Relaxed point defects in Ga2Ge3Zn7O16 (P2)

Each is one defect in a periodic cell, named by the atoms that it adds and removes. Nearby atoms may have rearranged, and its site needn't be the most stable one. Unless it was free, the lattice is the bulk crystal's, which may come from another functional.

One interstitial H atom (Ga8Ge12HO64Zn28, charge +1), loosely relaxed in r2SCAN:
113
Lattice="-5.9145 5.9372 8.2748 5.9145 5.9372 -8.2748 -5.9022 5.9372 -8.2867" pbc="T T T"
O -0.071 10.529 -14.348
O -1.359 11.785 -12.59
O -1.365 9.115 -12.39
O 1.353 9.095 -12.441
Ge 0.011 10.396 -12.422
O 0.093 10.524 -10.501
Zn 1.507 8.911 -10.352
Zn -4.389 14.8 -10.36
Ge -4.442 11.819 -10.328
O -3.073 13.15 -10.276
O -3.238 10.364 -10.242
Zn -1.485 10.387 -9.315
H -3.997 9.457 -8.887
O -4.428 6.102 -8.421
O 1.486 6.053 -8.428
O -4.45 11.969 -8.409
Ga -2.888 7.395 -8.285
Ga 2.968 7.446 -8.279
Ga 0.029 7.451 -8.271
O -1.465 8.706 -8.31
Ga -2.948 13.358 -8.279
O -4.42 14.646 -8.26
O 1.501 8.721 -8.248
O -4.336 8.841 -8.177
O -1.445 6.033 -8.133
O 4.459 6.055 -8.138
O -1.466 11.962 -8.121
Zn -4.395 10.576 -7.036
O -6.035 7.33 -6.36
O -2.818 7.298 -6.291
O -0.145 7.308 -6.316
O 3.102 7.302 -6.272
O -6.066 13.238 -6.319
O -2.826 13.213 -6.274
O -2.752 4.574 -6.201
O 3.177 4.583 -6.22
Ge -1.476 5.94 -6.217
Ge 4.448 5.948 -6.224
Zn -1.473 8.9 -6.196
O -2.717 10.499 -6.154
Ge -1.461 11.872 -6.199
O -0.093 4.597 -6.087
O -6.023 10.515 -6.032
O -0.067 10.516 -6.049
Zn -4.468 7.428 -5.175
Zn 1.446 7.411 -5.169
Zn -4.477 13.362 -5.174
O 1.365 3.176 -4.324
O -1.358 5.845 -4.306
O -7.286 11.782 -4.286
O -1.345 11.78 -4.285
Zn -2.956 4.402 -4.151
Zn 2.964 4.446 -4.179
Ge -0.012 4.466 -4.18
O -4.554 9.103 -4.161
O -1.344 3.151 -4.141
O -7.265 9.089 -4.107
O -1.34 9.089 -4.106
O 1.363 9.081 -4.137
Zn -8.859 10.338 -4.135
Zn -2.938 10.34 -4.109
Ge -5.919 10.388 -4.111
Ge 0.009 10.382 -4.128
O -4.539 5.843 -3.99
O 1.399 5.809 -3.961
O -4.544 11.776 -3.977
Zn -7.331 7.417 -3.095
Zn -1.421 7.419 -3.09
Zn -7.311 13.367 -3.108
Zn 1.486 2.816 -2.432
O 0.088 4.523 -2.248
O -5.817 10.52 -2.204
O 0.099 10.518 -2.197
O -3.151 4.569 -2.102
Ge -4.419 5.939 -2.078
Zn -4.407 8.906 -2.069
O -9.062 10.489 -2.067
O -3.152 10.51 -2.079
Ge -10.327 11.843 -2.06
Ge -4.42 11.88 -2.066
O -5.743 7.303 -1.962
O -3.078 7.296 -2.01
O -8.992 13.233 -2.005
O -5.74 13.249 -1.955
O -3.075 13.239 -2.006
O 0.163 7.265 -1.947
Zn -1.522 4.465 -1.043
Zn -7.416 10.37 -1.027
Zn -1.523 10.388 -1.024
O -4.437 6.041 -0.161
Ga -0.022 1.514 -0.023
O -1.458 2.789 -0.035
Ga -5.909 7.438 -0.012
Ga -2.951 7.435 -0.009
Ga -0.006 7.447 0.008
O -7.394 8.695 -0.039
O -4.429 8.708 0.03
O -1.477 8.711 -0.033
O -1.467 6.037 0.161
Zn -4.383 4.458 1.027
Zn -10.297 10.394 1.017
Zn -4.385 10.391 1.019
O -6.077 7.302 1.944
O -2.82 7.298 1.997
Zn -1.509 2.971 2.085
O -2.763 4.572 2.101
Ge -1.498 5.942 2.082
Zn -7.418 8.904 2.053
Zn -1.5 8.911 2.068
Zn -4.477 7.359 3.036
O -4.537 5.84 4.315
Zn -7.359 7.424 5.165
O -5.737 7.324 6.316

One interstitial H atom (Ga8Ge12HO64Zn28, charge -1), loosely relaxed in r2SCAN:
113
Lattice="-5.9145 5.9372 8.2748 5.9145 5.9372 -8.2748 -5.9022 5.9372 -8.2867" pbc="T T T"
Ge -1.429 11.892 -14.477
O -0.068 10.512 -14.339
O -1.363 11.78 -12.572
O -1.35 9.097 -12.403
O 1.37 9.08 -12.437
Ge 0.011 10.377 -12.401
O 0.086 10.49 -10.464
Zn -4.41 8.925 -10.371
Zn 1.531 8.906 -10.353
O -3.164 10.531 -10.385
O -3.117 13.253 -10.321
Zn -1.533 10.406 -9.317
O -4.473 12 -8.471
O 1.515 6.062 -8.433
Ga -5.864 7.465 -8.262
Ga -2.911 7.452 -8.344
Ga 0.035 7.462 -8.285
Ga 2.995 7.451 -8.27
O -4.402 8.741 -8.284
O -1.44 8.729 -8.337
Ga -2.985 13.388 -8.314
O -4.458 14.668 -8.293
O -1.4 6.031 -8.181
O 1.52 8.717 -8.241
O 4.483 6.062 -8.109
O -1.502 11.999 -8.147
Zn -4.392 10.413 -7.271
O -2.788 7.267 -6.446
O -6.071 13.264 -6.351
Ge -1.464 5.925 -6.264
O -5.993 7.312 -6.291
O -0.132 7.302 -6.339
O 3.126 7.313 -6.264
O -2.853 13.236 -6.312
O -2.755 4.566 -6.226
O 3.174 4.594 -6.198
Zn -7.357 8.916 -6.196
Zn -1.514 8.881 -6.188
O -2.759 10.505 -6.213
Ge -1.501 11.882 -6.233
O -0.077 4.551 -6.115
O -5.995 10.554 -6.078
O -0.085 10.553 -6.097
Zn 1.444 7.437 -5.187
Zn -4.487 13.365 -5.198
Zn -4.325 7.427 -5.108
O -1.318 5.776 -4.356
O -7.275 11.809 -4.313
O -1.373 11.819 -4.328
O 1.363 3.16 -4.18
Zn -2.951 4.438 -4.152
Ge 0 4.436 -4.178
H -2.95 7.571 -4.157
O 1.376 9.125 -4.193
O -4.618 9.18 -4.16
Zn -2.951 10.309 -4.151
Ge 0.022 10.443 -4.176
O -1.359 3.141 -4.143
Zn 2.958 4.431 -4.147
O -7.277 9.125 -4.119
O -1.283 9.181 -4.148
Ge -5.923 10.443 -4.131
O -4.584 5.779 -3.952
O 1.373 5.841 -4.01
O -4.531 11.819 -3.977
Zn -1.577 7.427 -3.199
Zn -7.349 7.44 -3.12
Zn -7.312 13.373 -3.1
O 0.081 4.576 -2.241
O -5.818 10.55 -2.208
O 0.093 10.556 -2.228
O -3.148 4.566 -2.079
Ge 1.441 5.955 -2.103
Zn -4.396 8.884 -2.113
Zn 1.451 8.918 -2.115
O -9.071 10.518 -2.115
O -3.144 10.507 -2.092
Ge -4.405 11.883 -2.074
Ge -4.44 5.926 -2.043
O -5.773 7.302 -1.968
O 0.089 7.311 -2.017
O -8.981 13.247 -2.04
O -3.054 13.237 -1.996
O -5.723 13.262 -1.964
O -3.117 7.269 -1.865
Zn -7.433 10.388 -1.064
Zn -1.512 4.469 -1.032
Zn -1.509 10.411 -1.034
O -10.338 11.992 -0.185
O -4.503 6.031 -0.126
O -7.424 8.715 -0.065
O -1.446 2.793 -0.014
Ga -5.937 7.461 -0.02
Ga -2.993 7.451 0.034
Ga -0.04 7.463 -0.046
O -4.463 8.731 0.031
O -1.502 8.739 -0.023
O -1.48 6.054 0.153
Zn -4.386 4.452 1.032
Zn -10.305 10.409 1.001
Zn -4.373 10.408 1.012
O -6.098 7.324 1.933
O -2.837 7.308 2.007
Zn -7.438 8.904 2.05
O -2.746 4.581 2.081
Ge -1.482 5.952 2.053
Zn -1.494 8.925 2.064
Zn -4.507 7.435 3.068
Zn -2.957 4.425 4.127
O -4.542 5.873 4.281
Zn -7.333 7.428 5.17
Ge -4.433 5.952 6.201
O -5.747 7.326 6.319

One interstitial H atom (Ga20Ge30HO160Zn70, atomic moments summing to 0.7 μB), relaxed in r2SCAN:
281
Lattice="-11.8228 5.9372 8.2689 -11.8105 5.9372 -8.2926 -5.9145 -11.8744 8.2748" pbc="T T T"
O -14.631 7.296 -6.285
Ge -13.288 5.937 -6.222
O -11.898 4.577 -6.073
O -13.182 5.832 -4.313
O -10.46 3.145 -4.167
Zn -14.77 4.402 -4.157
Zn -8.86 4.398 -4.151
O -13.171 3.147 -4.131
O -7.258 3.145 -4.129
Ge -11.818 4.437 -4.146
O -16.356 5.837 -3.997
Zn -13.242 1.473 -3.111
Zn -7.333 1.474 -3.107
O -17.635 4.581 -2.234
O -11.731 4.57 -2.217
O -14.97 -1.368 -2.104
Ge -16.241 0 -2.085
Ge -10.329 -0.002 -2.078
Zn -16.227 2.969 -2.089
Zn -10.315 2.964 -2.083
O -14.969 4.567 -2.103
Ge -16.239 5.937 -2.085
O -17.565 1.368 -1.976
O -14.898 1.357 -2.019
O -11.654 1.364 -1.968
O -8.986 1.355 -2.012
O -5.744 1.368 -1.962
O -17.563 7.304 -1.975
O -14.895 7.293 -2.021
Zn -19.244 4.46 -1.05
Zn -13.335 -1.476 -1.045
Zn -13.339 4.457 -1.038
O -16.258 0.108 -0.169
O -10.347 0.108 -0.164
O -4.436 0.11 -0.155
O -16.257 6.045 -0.17
O -13.29 -3.158 -0.053
O -19.208 2.779 -0.054
O -19.205 8.714 -0.051
Ga -17.719 -4.425 -0.015
Ga -14.765 -4.433 -0.036
O -16.243 -3.157 0.009
O -10.335 -3.159 0.021
Ga -17.726 1.513 -0.02
Ga -14.772 1.502 -0.015
Ga -11.817 1.51 -0.013
Ga -8.861 1.501 -0.008
Ga -5.907 1.513 -0.006
O -16.246 2.778 0.014
O -13.298 2.777 -0.044
O -10.336 2.775 0.022
O -7.387 2.779 -0.039
Ga -20.679 7.44 -0.019
Ga -17.725 7.448 -0.018
O -22.153 8.717 0.011
O -19.198 0.112 0.13
O -13.287 0.108 0.139
O -7.375 0.109 0.146
O -19.194 6.045 0.134
O -13.289 6.045 0.143
O -1.461 0.109 0.156
Zn -16.207 -1.481 1.014
Zn -10.294 -1.48 1.017
Zn -4.385 -1.48 1.026
Zn -10.3 4.447 1.027
Zn -22.115 4.456 1.006
Zn -16.207 4.457 1.012
Zn -22.114 10.398 1.007
O -14.64 -4.591 1.938
O -11.976 -4.574 1.943
O -17.889 1.369 1.938
O -11.979 1.369 1.943
O -23.794 7.303 1.934
O -17.885 7.301 1.939
Ge -13.291 -5.949 2.04
O -17.868 -4.571 1.95
O -8.737 -4.58 1.998
Ge -19.215 0.002 2.045
O -20.558 1.36 1.98
O -14.648 1.356 1.99
O -8.734 1.357 1.997
O -6.066 1.366 1.952
Ge -19.21 5.935 2.049
O -20.553 7.293 1.985
O -14.647 7.294 1.992
O -14.569 -7.309 2.071
Zn -19.217 -2.969 2.059
Zn -13.308 -2.971 2.057
Zn -7.404 -2.971 2.067
Zn -1.496 -2.971 2.072
O -20.482 -1.369 2.064
O -14.57 -1.373 2.073
O -8.661 -1.37 2.078
O -2.751 -1.369 2.084
Ge -13.302 0 2.053
Ge -7.391 -0.002 2.061
Zn -19.223 2.968 2.054
Zn -13.316 2.966 2.061
Zn -7.403 2.966 2.067
O -20.481 4.565 2.066
O -14.574 4.566 2.073
Ge -13.305 5.936 2.057
Zn -19.222 8.9 2.055
O -5.995 -1.357 2.211
O -17.82 -1.349 2.198
O -11.902 -1.349 2.2
O -23.721 4.581 2.194
O -17.814 4.58 2.199
O -11.91 4.58 2.207
Zn -16.283 -4.46 3.095
Zn -10.391 -4.453 3.094
Zn -4.482 -4.455 3.098
Zn -22.209 1.483 3.079
Zn -16.301 1.486 3.084
Zn -10.391 1.489 3.086
Zn -4.479 1.481 3.098
Zn -22.207 7.415 3.08
Zn -16.3 7.415 3.085
O -13.167 -6.06 3.957
O -7.279 -6.038 3.973
O -19.102 -0.094 3.959
O -13.184 -0.094 3.962
O -7.276 -0.102 3.972
O -25.002 5.834 3.955
O -19.095 5.834 3.96
O -13.189 5.835 3.968
Zn -8.866 -7.473 4.13
Ge -11.816 -7.437 4.125
H -14.773 -4.328 4.126
O -22.284 -2.786 4.099
O -19.09 -2.779 4.144
O -16.399 -2.76 4.107
O -13.151 -2.76 4.145
O -10.459 -2.777 4.108
O -4.557 -2.784 4.117
Ge -23.637 -1.491 4.118
Zn -20.689 -1.535 4.115
Ge -17.743 -1.472 4.127
Zn -14.777 -1.533 4.123
Ge -11.807 -1.472 4.125
Zn -8.862 -1.534 4.131
Ge -5.91 -1.49 4.135
O -24.99 3.153 4.137
O -22.283 3.153 4.099
O -19.082 3.153 4.142
O -16.375 3.154 4.107
O -13.176 3.152 4.148
O -10.469 3.154 4.111
Ge -23.636 4.448 4.118
Zn -20.684 4.4 4.118
Ge -17.729 4.448 4.124
Zn -14.777 4.401 4.125
Ge -11.823 4.447 4.129
Zn -8.868 4.4 4.13
O -7.263 -2.785 4.154
O -7.266 3.151 4.154
O -16.381 -6.06 4.295
O -10.452 -6.041 4.289
O -4.546 -6.037 4.297
O -22.271 -0.101 4.278
O -16.366 -0.091 4.288
O -10.448 -0.092 4.289
O -22.27 5.835 4.28
O -16.362 5.836 4.287
Zn -19.155 -4.458 5.157
Zn -13.264 -4.459 5.157
Zn -7.343 -4.46 5.171
Zn -25.062 1.477 5.152
Zn -19.155 1.482 5.164
Zn -13.248 1.479 5.167
Zn -7.339 1.477 5.173
O -23.547 -1.357 6.04
O -23.548 4.581 6.041
O -17.641 4.582 6.049
O -11.732 -7.297 6.051
O -5.827 -7.292 6.059
O -17.646 -1.348 6.052
O -11.73 -1.349 6.053
O -11.735 4.581 6.053
Zn -10.321 -8.906 6.2
O -14.976 -7.308 6.18
O -9.069 -7.304 6.184
Ge -16.255 -5.949 6.212
Ge -10.344 -5.936 6.198
Zn -22.139 -2.97 6.185
Zn -16.239 -2.969 6.196
Zn -10.33 -2.966 6.193
O -20.882 -1.369 6.171
O -14.978 -1.371 6.176
O -9.067 -1.367 6.183
Ge -22.151 0 6.189
Ge -16.245 0.002 6.197
Ge -10.335 0.003 6.205
O -26.719 1.357 6.241
Zn -28.053 2.971 6.178
Zn -22.139 2.968 6.185
Zn -16.231 2.969 6.193
Zn -10.325 2.969 6.199
O -20.882 4.567 6.172
O -14.974 4.568 6.18
Ge -16.243 5.937 6.198
O -17.57 -4.574 6.309
O -14.907 -4.591 6.314
O -11.679 -4.57 6.301
O -9.002 -4.576 6.261
O -23.474 1.367 6.297
O -20.808 1.358 6.255
O -17.568 1.371 6.308
O -14.9 1.357 6.262
O -11.66 1.37 6.313
O -8.993 1.359 6.268
O -14.899 7.295 6.265
Zn -13.341 -7.414 7.239
Zn -7.435 -7.417 7.244
Zn -25.157 -1.484 7.222
Zn -19.251 -1.479 7.235
Zn -13.342 -1.481 7.236
Zn -19.249 4.458 7.234
Zn -13.34 4.458 7.24
O -16.276 -5.838 8.125
O -10.362 -5.826 8.112
O -28.078 0.108 8.093
O -22.167 0.109 8.104
O -16.261 0.109 8.112
O -10.353 0.11 8.119
O -7.389 -9.095 8.248
O -19.212 -3.16 8.231
O -13.305 -3.157 8.243
O -19.21 2.778 8.231
O -13.302 2.778 8.237
Ga -8.864 -10.371 8.277
O -10.34 -9.096 8.305
Ga -20.686 -4.436 8.26
Ga -17.735 -4.428 8.267
Ga -14.784 -4.435 8.289
Ga -11.829 -4.425 8.266
Ga -8.873 -4.432 8.267
O -22.159 -3.161 8.288
O -16.258 -3.159 8.305
O -10.35 -3.157 8.296
Ga -23.636 1.511 8.253
Ga -20.684 1.503 8.261
Ga -17.73 1.512 8.264
Ga -14.777 1.502 8.267
Ga -11.822 1.512 8.269
O -16.25 2.779 8.298
O -13.293 -5.83 8.428
O -25.094 0.102 8.397
O -19.199 0.109 8.417
O -13.291 0.108 8.421
Zn -10.305 -7.413 9.297
Zn -22.116 -1.481 9.283
Zn -16.213 -1.478 9.295
O -17.896 -4.571 10.224
O -11.984 -4.571 10.227
O -17.891 1.367 10.221
Ge -13.306 -5.941 10.339
O -14.652 -4.581 10.281
Zn -19.229 -2.971 10.336
Zn -13.317 -2.969 10.344
O -20.486 -1.371 10.347
Ge -19.217 -0.001 10.331
Ge -13.308 -0.002 10.336
O -14.65 1.357 10.272
O -14.577 -7.31 10.356
O -14.578 -1.37 10.354
O -11.91 -7.295 10.487
O -23.723 -1.368 10.464
O -17.821 -1.356 10.481
Zn -16.309 -4.456 11.37
O -13.192 -6.041 12.248
O -22.285 -2.789 12.38
O -19.088 -2.784 12.424
O -16.382 -2.783 12.386
Ge -17.736 -1.488 12.404
Zn -14.782 -1.535 12.405
O -16.372 -6.039 12.565
Zn -19.162 -4.459 13.441
O -14.982 -7.307 14.456
Ge -16.255 -5.939 14.474
O -17.576 -4.57 14.587
